Relaxed structures from a DFT study of interstitial Na at the I3 (T2) stacking fault on (0001) in Si (P63/mmc)

They can include metastable forms, forms that only their symmetry keeps from distorting, and reference structures, such as a clean host or a free molecule. Many lattices were held, and may come from another functional. Learned potentials proposed many of the starting structures, and made any amorphous part.

A periodic cell with the fault and a point defect at one site (1 Na and 240 Si atoms, charge +1), relaxed in r2SCAN:
241
Lattice="11.487 -6.632 0 0 13.264 0 0 0 31.6319" pbc="T T T"
Si 5.744 -3.314 0.024
Si 9.573 -3.315 0.024
Si 0.001 0.002 0.024
Si 3.83 0.001 0.024
Si 7.659 0.001 0.024
Si 1.915 3.317 0.024
Si 5.744 3.318 0.024
Si 9.573 3.318 0.023
Si 0.001 6.634 0.024
Si 3.829 6.633 0.024
Si 7.659 6.633 0.024
Si 1.915 9.95 0.024
Si 5.744 -3.314 2.392
Si 9.573 -3.315 2.391
Si 0 0.002 2.392
Si 3.83 0.002 2.391
Si 7.659 0.001 2.391
Si 1.915 3.318 2.391
Si 5.744 3.318 2.392
Si 9.573 3.318 2.391
Si 0 6.634 2.391
Si 3.829 6.633 2.391
Si 7.658 6.633 2.391
Si 1.915 9.95 2.391
Si 7.659 -4.42 3.188
Si 1.915 -1.103 3.188
Si 5.744 -1.104 3.188
Si 9.573 -1.104 3.188
Si 0.001 2.212 3.188
Si 3.829 2.212 3.188
Si 7.659 2.212 3.187
Si 1.915 5.528 3.188
Si 5.744 5.528 3.188
Si 9.573 5.529 3.188
Si 0.001 8.844 3.188
Si 3.83 8.844 3.187
Si 7.659 -4.42 5.556
Si 1.915 -1.103 5.556
Si 5.744 -1.104 5.557
Si 9.574 -1.104 5.556
Si 0.001 2.212 5.556
Si 3.829 2.212 5.556
Si 7.659 2.212 5.554
Si 1.915 5.528 5.556
Si 5.744 5.528 5.556
Si 9.573 5.529 5.556
Si 0.001 8.844 5.556
Si 3.83 8.844 5.554
Si 5.744 -3.316 6.351
Si 9.573 -3.315 6.353
Si 0 0.002 6.353
Si 3.829 0.001 6.354
Si 7.66 0.002 6.351
Si 1.915 3.317 6.353
Si 5.744 3.316 6.351
Si 9.572 3.318 6.351
Si 0.001 6.634 6.354
Si 3.828 6.634 6.351
Si 7.658 6.633 6.354
Si 1.916 9.95 6.351
Si 5.744 -3.317 8.718
Si 9.574 -3.316 8.721
Si 0 0.001 8.721
Si 3.83 0 8.722
Si 7.66 0.001 8.718
Si 1.915 3.317 8.721
Si 5.744 3.315 8.718
Si 9.571 3.318 8.718
Si 0.001 6.633 8.722
Si 3.828 6.633 8.718
Si 7.658 6.632 8.722
Si 1.917 9.95 8.718
Si 7.659 -4.42 9.517
Si 1.915 -1.104 9.517
Si 5.748 -1.106 9.511
Si 9.573 -1.105 9.517
Si 0.001 2.211 9.519
Si 3.83 2.212 9.518
Si 7.659 2.212 9.517
Si 1.915 5.527 9.518
Si 5.741 5.525 9.511
Si 9.573 5.528 9.517
Si 0.001 8.848 9.511
Si 3.83 8.844 9.517
Si 7.657 -4.421 11.887
Si 1.916 -1.107 11.888
Si 5.754 -1.111 11.877
Si 9.572 -1.105 11.888
Si 0.001 2.21 11.89
Si 3.832 2.211 11.888
Si 7.659 2.211 11.886
Si 1.917 5.528 11.888
Si 5.735 5.521 11.878
Si 9.573 5.525 11.888
Si 3.83 8.843 11.886
Si 0.001 8.854 11.878
Si 9.574 -3.317 12.681
Si 0.001 0.001 12.682
Si 3.84 -0.006 12.659
Si 7.66 0.001 12.682
Si 1.915 3.316 12.682
Si 5.745 3.314 12.682
Si 9.572 3.316 12.682
Si 0 6.644 12.659
Si 3.829 6.634 12.682
Si 7.649 6.626 12.66
Si 1.917 9.948 12.682
Si 5.744 9.946 12.682
Si 9.561 -3.308 15.033
Si 3.898 -0.04 15.002
Si 7.669 0 15.032
Si 1.93 3.322 15.033
Si 5.741 3.308 15.032
Si 9.57 3.324 15.032
Si 3.823 6.631 15.032
Si 7.592 6.593 15.003
Si 0.002 6.71 15.002
Si 5.75 9.941 15.032
Si 1.921 9.955 15.032
Si 0.001 13.249 15.033
Si 7.653 -2.206 15.838
Si 2.01 1.051 15.797
Si 5.763 1.104 15.837
Si 9.566 1.121 15.838
Si 3.838 4.425 15.837
Si 7.65 4.405 15.837
Si 0.002 4.529 15.797
Si 5.727 7.737 15.838
Si 9.48 7.684 15.799
Si 1.925 7.753 15.838
Si 0.002 11.045 15.838
Si 3.84 11.038 15.838
Na 0.001 2.21 17.011
Si 7.653 -2.208 18.209
Si 2.009 1.052 18.242
Si 5.763 1.105 18.209
Si 9.565 1.12 18.21
Si 3.837 4.425 18.208
Si 7.651 4.406 18.209
Si 0.002 4.527 18.242
Si 5.728 7.736 18.209
Si 9.482 7.683 18.244
Si 1.925 7.753 18.209
Si 0.002 11.045 18.208
Si 3.84 11.037 18.21
Si 9.563 -3.31 19.009
Si 3.896 -0.038 19.042
Si 7.668 -0.001 19.014
Si 1.927 3.322 19.009
Si 5.741 3.309 19.014
Si 9.571 3.323 19.014
Si 3.822 6.632 19.014
Si 7.595 6.594 19.043
Si 0.002 6.707 19.042
Si 5.75 9.94 19.015
Si 1.92 9.955 19.014
Si 0.003 13.251 19.009
Si 5.745 -3.318 21.365
Si 9.575 -3.317 21.363
Si 0.002 0.001 21.362
Si 3.84 -0.005 21.386
Si 7.661 0.001 21.365
Si 1.915 3.315 21.362
Si 5.746 3.314 21.364
Si 9.573 3.316 21.365
Si 0.002 6.643 21.386
Si 3.83 6.633 21.365
Si 7.65 6.626 21.387
Si 1.918 9.948 21.365
Si 7.659 -4.42 22.158
Si 1.916 -1.107 22.158
Si 5.754 -1.11 22.168
Si 9.573 -1.105 22.158
Si 0.002 2.211 22.156
Si 3.832 2.212 22.158
Si 7.66 2.211 22.16
Si 1.918 5.527 22.158
Si 5.736 5.521 22.169
Si 9.575 5.525 22.158
Si 3.831 8.843 22.16
Si 0.002 8.853 22.168
Si 7.66 -4.42 24.529
Si 1.916 -1.104 24.529
Si 5.748 -1.106 24.535
Si 9.574 -1.105 24.529
Si 0.002 2.212 24.527
Si 3.83 2.212 24.529
Si 7.66 2.212 24.53
Si 1.916 5.527 24.529
Si 5.742 5.525 24.536
Si 9.575 5.528 24.529
Si 0.002 8.847 24.535
Si 3.831 8.844 24.53
Si 5.745 -3.317 25.328
Si 9.574 -3.315 25.326
Si 0.001 0.001 25.326
Si 3.831 0.001 25.325
Si 7.661 0.001 25.328
Si 1.915 3.316 25.325
Si 5.744 3.315 25.328
Si 9.573 3.318 25.328
Si 0.002 6.633 25.325
Si 3.828 6.633 25.328
Si 7.659 6.632 25.325
Si 1.917 9.95 25.328
Si 5.745 -3.316 27.696
Si 9.573 -3.315 27.694
Si 0.001 0.002 27.694
Si 3.83 0.001 27.693
Si 7.66 0.001 27.695
Si 1.915 3.317 27.694
Si 5.744 3.316 27.696
Si 9.573 3.318 27.695
Si 0.001 6.633 27.693
Si 3.829 6.633 27.695
Si 7.659 6.633 27.693
Si 1.916 9.95 27.695
Si 7.66 -4.421 28.491
Si 1.916 -1.104 28.491
Si 5.745 -1.104 28.49
Si 9.574 -1.104 28.491
Si 0.001 2.212 28.491
Si 3.829 2.212 28.491
Si 7.659 2.212 28.492
Si 1.915 5.528 28.491
Si 5.744 5.528 28.49
Si 9.574 5.529 28.491
Si 0.001 8.844 28.49
Si 3.83 8.844 28.492
Si 7.659 -4.42 30.859
Si 1.915 -1.103 30.859
Si 5.744 -1.104 30.859
Si 9.574 -1.104 30.859
Si 0.001 2.212 30.859
Si 3.83 2.212 30.859
Si 7.659 2.212 30.86
Si 1.915 5.528 30.859
Si 5.744 5.528 30.859
Si 9.573 5.529 30.859
Si 0.001 8.844 30.858
Si 3.83 8.844 30.86

A periodic cell with the fault and a point defect at one site (1 Na and 240 Si atoms, charge +1), relaxed in r2SCAN:
241
Lattice="11.487 -6.632 0 0 13.264 0 0 0 31.6319" pbc="T T T"
Si 9.565 -3.31 0.023
Si 7.677 0 0.023
Si 11.478 0.018 0.023
Si 5.752 3.322 0.023
Si 9.563 3.301 0.023
Si 3.838 6.649 0.023
Si 7.64 6.632 0.023
Si 1.915 9.94 0.023
Si 5.754 9.933 0.023
Na 1.915 1.106 1.194
Si 9.565 -3.311 2.391
Si 3.923 -0.053 2.425
Si 7.677 0 2.391
Si 11.479 0.017 2.391
Si 5.751 3.321 2.391
Si 9.563 3.301 2.391
Si 1.915 3.425 2.425
Si 3.838 6.649 2.391
Si 7.64 6.632 2.391
Si 11.394 6.579 2.425
Si 1.915 9.94 2.391
Si 5.754 9.933 2.391
Si 11.476 -4.413 3.196
Si 5.81 -1.143 3.231
Si 9.582 -1.104 3.202
Si 3.841 2.219 3.196
Si 7.654 2.203 3.202
Si 11.483 2.22 3.202
Si 5.735 5.528 3.202
Si 9.507 5.489 3.231
Si 1.915 5.605 3.231
Si 7.663 8.836 3.202
Si 3.834 8.852 3.202
Si 1.915 12.146 3.196
Si 7.659 -4.423 5.571
Si 1.915 -1.105 5.567
Si 5.754 -1.111 5.592
Si 9.575 -1.104 5.571
Si 0 2.212 5.567
Si 3.83 2.212 5.567
Si 7.657 2.209 5.571
Si 11.485 2.213 5.571
Si 1.915 5.539 5.592
Si 5.741 5.528 5.571
Si 9.563 5.522 5.592
Si 3.831 8.845 5.571
Si 9.572 -3.315 6.367
Si -0.001 0 6.364
Si 3.83 0 6.363
Si 7.665 0.002 6.377
Si 11.483 0.006 6.377
Si 1.915 3.318 6.363
Si 5.744 3.317 6.367
Si 9.57 3.31 6.377
Si 3.834 6.638 6.377
Si 7.651 6.634 6.377
Si 1.914 9.948 6.367
Si 5.746 9.942 6.377
Si 9.573 -3.316 8.736
Si 0 0 8.734
Si 3.829 0 8.734
Si 7.661 0 8.743
Si 11.486 0.002 8.743
Si 1.915 3.316 8.734
Si 5.743 3.316 8.736
Si 9.572 3.314 8.743
Si 3.831 6.634 8.743
Si 7.656 6.632 8.743
Si 1.915 9.949 8.736
Si 5.745 9.946 8.743
Si 7.66 -4.421 9.538
Si 1.915 -1.105 9.532
Si 5.744 -1.105 9.534
Si 9.574 -1.107 9.538
Si 0.001 2.211 9.532
Si 3.829 2.21 9.531
Si 7.657 2.211 9.538
Si 1.915 5.527 9.534
Si 5.743 5.525 9.538
Si 9.573 5.527 9.534
Si 0.001 8.844 9.538
Si 3.828 8.844 9.538
Si 7.659 -4.421 11.907
Si 1.915 -1.105 11.902
Si 5.743 -1.105 11.904
Si 9.573 -1.106 11.907
Si 0.001 2.21 11.902
Si 3.829 2.21 11.902
Si 7.658 2.211 11.907
Si 1.915 5.526 11.904
Si 5.744 5.526 11.907
Si 9.573 5.527 11.904
Si 0.001 8.843 11.907
Si 3.829 8.843 11.907
Si 5.744 -3.316 12.697
Si 9.574 -3.317 12.697
Si 0 0 12.695
Si 3.829 0 12.695
Si 7.658 -0.001 12.697
Si 1.914 3.315 12.695
Si 5.743 3.315 12.697
Si 9.573 3.316 12.697
Si 0 6.631 12.697
Si 3.829 6.631 12.697
Si 7.658 6.631 12.697
Si 1.914 9.949 12.697
Si 5.744 -3.316 15.047
Si 9.574 -3.317 15.047
Si 0.001 0 15.046
Si 3.829 0 15.045
Si 7.658 -0.001 15.047
Si 1.915 3.315 15.045
Si 5.743 3.315 15.047
Si 9.573 3.316 15.046
Si 0.001 6.632 15.047
Si 3.829 6.632 15.046
Si 7.658 6.631 15.046
Si 1.915 9.949 15.047
Si 9.573 -5.528 15.838
Si 3.829 -2.21 15.838
Si 7.659 -2.211 15.838
Si 1.915 1.105 15.838
Si 5.743 1.104 15.838
Si 9.573 1.105 15.837
Si 0.001 4.421 15.838
Si 3.828 4.421 15.838
Si 7.658 4.421 15.838
Si 1.915 7.738 15.838
Si 5.744 7.737 15.837
Si 0 11.054 15.838
Si 9.573 -5.527 18.209
Si 3.829 -2.21 18.209
Si 7.659 -2.211 18.209
Si 1.914 1.105 18.209
Si 5.743 1.105 18.209
Si 9.573 1.105 18.209
Si 0.001 4.421 18.209
Si 3.828 4.421 18.209
Si 7.657 4.421 18.209
Si 1.915 7.738 18.209
Si 5.743 7.737 18.209
Si 0 11.054 18.209
Si 5.744 -3.316 19
Si 9.574 -3.317 18.999
Si 0.001 0 19.001
Si 3.829 0 19.001
Si 7.658 0 19
Si 1.915 3.316 19.001
Si 5.743 3.315 18.999
Si 9.572 3.316 19
Si 0.001 6.632 19
Si 3.829 6.632 19
Si 7.658 6.632 19
Si 1.915 9.949 18.999
Si 5.743 -3.315 21.35
Si 9.573 -3.317 21.349
Si 7.657 0 21.349
Si 5.742 3.315 21.349
Si 9.572 3.317 21.349
Si 0 6.632 21.35
Si 3.828 6.632 21.349
Si 7.658 6.632 21.349
Si 1.914 9.949 21.349
Si 0 0 21.351
Si 3.828 0 21.351
Si 1.914 3.316 21.351
Si 7.659 -4.421 22.139
Si 1.914 -1.105 22.144
Si 5.743 -1.105 22.142
Si 9.573 -1.106 22.14
Si 0 2.211 22.144
Si 3.829 2.211 22.144
Si 7.657 2.211 22.14
Si 1.915 5.526 22.142
Si 5.743 5.526 22.14
Si 9.573 5.527 22.142
Si 0.001 8.843 22.139
Si 3.829 8.843 22.139
Si 7.66 -4.421 24.508
Si 1.915 -1.104 24.515
Si 5.744 -1.105 24.512
Si 9.574 -1.106 24.508
Si 0.001 2.211 24.515
Si 3.829 2.211 24.515
Si 7.657 2.211 24.508
Si 1.915 5.528 24.512
Si 5.743 5.526 24.508
Si 9.573 5.527 24.512
Si 0.001 8.844 24.508
Si 3.829 8.844 24.508
Si 9.573 -3.316 25.309
Si 0 0 25.312
Si 3.83 0 25.312
Si 7.661 0.001 25.303
Si 11.486 0.002 25.303
Si 1.915 3.317 25.312
Si 5.743 3.316 25.31
Si 9.572 3.314 25.303
Si 3.831 6.634 25.303
Si 7.656 6.633 25.303
Si 1.915 9.949 25.309
Si 5.745 9.946 25.303
Si 9.572 -3.315 27.678
Si -0.001 0 27.682
Si 3.831 0 27.682
Si 7.665 0.002 27.669
Si 11.482 0.006 27.669
Si 1.915 3.318 27.682
Si 5.745 3.317 27.678
Si 9.571 3.31 27.669
Si 3.834 6.638 27.669
Si 7.651 6.634 27.669
Si 1.915 9.948 27.678
Si 5.746 9.942 27.669
Si 7.659 -4.423 28.475
Si 1.915 -1.106 28.478
Si 5.755 -1.111 28.454
Si 9.575 -1.104 28.475
Si 0 2.212 28.477
Si 3.831 2.212 28.478
Si 7.658 2.209 28.475
Si 1.915 5.54 28.454
Si 5.741 5.528 28.475
Si 9.563 5.521 28.454
Si -0.001 8.846 28.475
Si 3.831 8.845 28.475
Si 11.475 -4.412 30.847
Si 5.813 -1.144 30.814
Si 9.583 -1.104 30.844
Si 3.843 2.219 30.847
Si 7.654 2.204 30.844
Si 11.483 2.22 30.844
Si 5.735 5.528 30.844
Si 9.505 5.489 30.814
Si 1.915 5.607 30.814
Si 7.663 8.836 30.844
Si 3.835 8.852 30.844
Si 1.915 12.145 30.847
Si 3.925 -0.054 31.618
Si 1.915 3.428 31.617
Si 11.392 6.578 31.617

A periodic cell with the fault and a point defect at one site (1 Na and 240 Si atoms, charge +1), relaxed in r2SCAN:
241
Lattice="11.487 -6.632 0 0 13.264 0 0 0 31.6319" pbc="T T T"
Si 5.748 -3.312 0.023
Si 9.577 -3.313 0.023
Si 0.004 0.003 0.023
Si 3.834 0.004 0.023
Si 7.663 0.003 0.023
Si 1.919 3.319 0.023
Si 5.748 3.319 0.023
Si 9.577 3.319 0.023
Si 0.005 6.635 0.023
Si 3.834 6.636 0.023
Si 7.662 6.635 0.023
Si 1.919 9.952 0.023
Si 5.747 -3.313 2.391
Si 9.577 -3.313 2.391
Si 0.004 0.003 2.391
Si 3.833 0.003 2.391
Si 7.662 0.003 2.391
Si 1.919 3.319 2.391
Si 5.747 3.319 2.391
Si 9.576 3.319 2.391
Si 0.004 6.635 2.391
Si 3.833 6.635 2.391
Si 7.662 6.635 2.391
Si 1.919 9.951 2.391
Si 7.662 -4.418 3.187
Si 1.919 -1.102 3.188
Si 5.748 -1.102 3.187
Si 9.577 -1.102 3.188
Si 0.005 2.213 3.188
Si 3.833 2.214 3.188
Si 7.662 2.213 3.187
Si 1.919 5.529 3.188
Si 5.747 5.529 3.188
Si 9.576 5.53 3.188
Si 0.004 8.846 3.186
Si 3.833 8.846 3.188
Si 7.662 -4.419 5.554
Si 1.918 -1.102 5.555
Si 5.748 -1.102 5.555
Si 9.577 -1.103 5.556
Si 0.004 2.213 5.556
Si 3.833 2.213 5.556
Si 7.662 2.213 5.555
Si 1.919 5.529 5.555
Si 5.747 5.529 5.555
Si 9.576 5.529 5.556
Si 0.004 8.846 5.554
Si 3.833 8.846 5.556
Si 5.748 -3.313 6.351
Si 9.577 -3.314 6.351
Si 0.004 0.002 6.353
Si 3.833 0.003 6.353
Si 7.662 0.003 6.353
Si 1.919 3.318 6.353
Si 5.747 3.318 6.353
Si 9.576 3.318 6.351
Si 0.005 6.635 6.351
Si 3.833 6.635 6.353
Si 7.661 6.635 6.351
Si 1.918 9.951 6.351
Si 5.749 -3.313 8.718
Si 9.576 -3.316 8.718
Si 0.003 0.002 8.721
Si 3.833 0.003 8.72
Si 7.662 0.002 8.721
Si 1.919 3.318 8.721
Si 5.747 3.318 8.721
Si 9.576 3.316 8.718
Si 0.006 6.635 8.718
Si 3.833 6.635 8.721
Si 7.66 6.635 8.718
Si 1.917 9.951 8.718
Si 7.662 -4.419 9.516
Si 1.919 -1.103 9.517
Si 5.747 -1.103 9.517
Si 9.58 -1.105 9.51
Si 0.004 2.213 9.517
Si 3.833 2.213 9.519
Si 7.662 2.213 9.517
Si 1.919 5.528 9.517
Si 5.748 5.528 9.517
Si 9.573 5.527 9.511
Si 0.004 8.845 9.516
Si 3.833 8.848 9.51
Si 7.662 -4.42 11.886
Si 1.919 -1.106 11.887
Si 5.748 -1.106 11.887
Si 9.586 -1.109 11.877
Si 0.002 2.213 11.887
Si 3.833 2.212 11.889
Si 7.664 2.213 11.887
Si 1.917 5.53 11.887
Si 5.749 5.529 11.887
Si 9.567 5.523 11.877
Si 0.005 8.844 11.886
Si 3.833 8.855 11.877
Si 5.749 -3.314 12.682
Si 9.576 -3.316 12.682
Si 3.833 0.002 12.682
Si 7.672 -0.004 12.659
Si 1.919 3.317 12.682
Si 5.747 3.317 12.682
Si 9.578 3.316 12.682
Si 0.005 6.635 12.682
Si 3.833 6.645 12.659
Si 7.661 6.635 12.682
Si 11.481 6.628 12.659
Si 1.917 9.95 12.682
Si 5.753 -3.307 15.032
Si 9.582 -3.321 15.032
Si 3.834 -0.014 15.034
Si 7.73 -0.037 15.002
Si 1.907 3.325 15.034
Si 5.762 3.325 15.034
Si 9.573 3.311 15.032
Si 0.013 6.634 15.032
Si 7.654 6.633 15.032
Si 11.425 6.595 15.002
Si 3.834 6.711 15.002
Si 1.915 9.957 15.032
Si 7.672 -2.225 15.837
Si 11.485 -2.205 15.838
Si 1.825 1.053 15.799
Si 5.842 1.052 15.799
Si 9.595 1.107 15.837
Si 7.67 4.427 15.838
Si 11.483 4.408 15.837
Si 3.834 4.531 15.799
Si 9.559 7.739 15.837
Si 1.911 7.755 15.837
Si 5.757 7.754 15.838
Si 3.834 11.046 15.838
Na 3.832 2.212 17.012
Si 7.672 -2.224 18.209
Si 11.486 -2.204 18.208
Si 1.827 1.054 18.245
Si 5.84 1.053 18.244
Si 9.596 1.107 18.209
Si 7.67 4.427 18.208
Si 11.483 4.408 18.209
Si 3.835 4.529 18.244
Si 9.56 7.739 18.209
Si 1.912 7.755 18.209
Si 5.757 7.755 18.209
Si 3.835 11.047 18.208
Si 5.753 -3.307 19.014
Si 9.583 -3.321 19.014
Si 3.834 -0.012 19.011
Si 7.729 -0.036 19.043
Si 1.908 3.325 19.011
Si 5.761 3.324 19.01
Si 9.574 3.311 19.014
Si 0.014 6.634 19.014
Si 7.655 6.634 19.014
Si 11.426 6.596 19.044
Si 3.835 6.71 19.043
Si 1.916 9.958 19.014
Si 5.75 -3.313 21.365
Si 9.577 -3.315 21.365
Si 3.834 0.004 21.363
Si 7.673 -0.003 21.386
Si 1.921 3.318 21.364
Si 5.747 3.318 21.363
Si 9.578 3.317 21.365
Si 0.006 6.636 21.365
Si 3.834 6.646 21.387
Si 7.662 6.636 21.365
Si 11.483 6.629 21.387
Si 1.918 9.95 21.365
Si 7.664 -4.419 22.16
Si 1.92 -1.105 22.159
Si 5.749 -1.104 22.158
Si 9.587 -1.108 22.169
Si 0.004 2.214 22.159
Si 3.834 2.213 22.157
Si 7.665 2.214 22.158
Si 1.919 5.53 22.159
Si 5.751 5.53 22.158
Si 9.569 5.524 22.169
Si 0.006 8.846 22.16
Si 3.835 8.856 22.169
Si 7.664 -4.418 24.53
Si 1.921 -1.102 24.529
Si 5.749 -1.101 24.529
Si 9.581 -1.103 24.535
Si 0.006 2.215 24.529
Si 3.835 2.214 24.528
Si 7.663 2.215 24.529
Si 1.92 5.53 24.529
Si 5.749 5.53 24.529
Si 9.575 5.528 24.536
Si 0.006 8.846 24.53
Si 3.835 8.85 24.536
Si 5.75 -3.311 25.328
Si 9.578 -3.314 25.328
Si 0.005 0.003 25.325
Si 3.834 0.004 25.325
Si 7.664 0.003 25.325
Si 1.92 3.319 25.326
Si 5.749 3.319 25.326
Si 9.578 3.318 25.328
Si 0.007 6.636 25.328
Si 3.835 6.636 25.325
Si 7.661 6.636 25.328
Si 1.918 9.953 25.328
Si 5.749 -3.311 27.696
Si 9.578 -3.313 27.695
Si 0.005 0.004 27.693
Si 3.834 0.004 27.694
Si 7.663 0.004 27.693
Si 1.92 3.319 27.694
Si 5.748 3.32 27.694
Si 9.577 3.319 27.695
Si 0.006 6.636 27.696
Si 3.834 6.636 27.693
Si 7.662 6.636 27.695
Si 1.919 9.952 27.695
Si 7.663 -4.417 28.492
Si 1.92 -1.101 28.491
Si 5.749 -1.101 28.491
Si 9.578 -1.101 28.49
Si 0.005 2.214 28.491
Si 3.834 2.215 28.49
Si 7.663 2.214 28.491
Si 1.92 5.53 28.491
Si 5.748 5.53 28.491
Si 9.577 5.53 28.49
Si 0.005 8.847 28.492
Si 3.834 8.847 28.49
Si 7.663 -4.418 30.86
Si 1.919 -1.101 30.859
Si 5.749 -1.101 30.859
Si 9.578 -1.102 30.858
Si 0.005 2.214 30.859
Si 3.834 2.214 30.858
Si 7.662 2.214 30.859
Si 1.92 5.53 30.859
Si 5.748 5.53 30.859
Si 9.577 5.53 30.858
Si 0.005 8.846 30.86
Si 3.834 8.847 30.858
